Relaxed point defects in HfZr3N2 (Amm2)

Each is one defect in a periodic cell, named by the atoms that it adds and removes. Nearby atoms may have rearranged, and its site needn't be the most stable one. Unless it was free, the lattice is the bulk crystal's, which may come from another functional.

One N vacancy (Hf8N15Zr24), relaxed in r2SCAN:
47
Lattice="-6.5793 0 7.5932 -6.5793 0 -7.5932 6.5793 -7.66 0" pbc="T T T"
N -6.569 0 -7.571
Zr -3.295 -3.85 -6.043
Hf -6.666 0 -5.363
Zr -4.934 -5.386 -3.794
Zr -1.633 -5.401 -3.798
N -6.58 -3.812 -3.778
N -3.289 -3.812 -3.778
N -0.001 -3.848 -3.778
Zr -4.934 -2.252 -3.795
Zr -1.657 -2.259 -3.798
N -8.282 0 -3.827
Zr -9.874 0 -2.238
Zr -6.677 0 -2.223
Zr -3.192 0 -2.223
Hf -6.575 -3.846 -1.546
Hf -3.294 -3.846 -1.546
Hf 0.004 -3.814 -1.546
Zr -4.934 -6.106 0.028
Zr -1.644 -6.102 0.003
Zr 1.645 -6.107 -0.025
Zr 4.933 -6.102 0.003
N -8.224 -3.83 -0.037
N -4.934 -3.83 -0.036
N -1.645 -3.83 -0.037
N 1.645 -3.83 -0.036
Zr -11.514 -1.553 0.028
Zr -8.223 -1.558 0.003
Zr -4.934 -1.553 -0.025
Zr -1.646 -1.558 0.003
N -9.879 0 0.022
N -6.567 0 0.023
N -3.302 0 0.023
Zr 0.006 -3.85 1.55
Zr -6.573 -3.81 1.55
Zr -3.295 -3.81 1.55
Hf -9.782 0 2.231
Hf -6.576 0 2.249
Hf -3.293 0 2.249
Zr -4.934 -5.408 3.798
Zr -1.657 -5.401 3.795
N -3.289 -3.848 3.815
Zr -4.934 -2.274 3.8
Zr -1.633 -2.259 3.795
N -8.166 0 3.766
N -4.934 0 3.762
Zr -6.575 0 5.355
Hf -3.294 -3.814 6.047
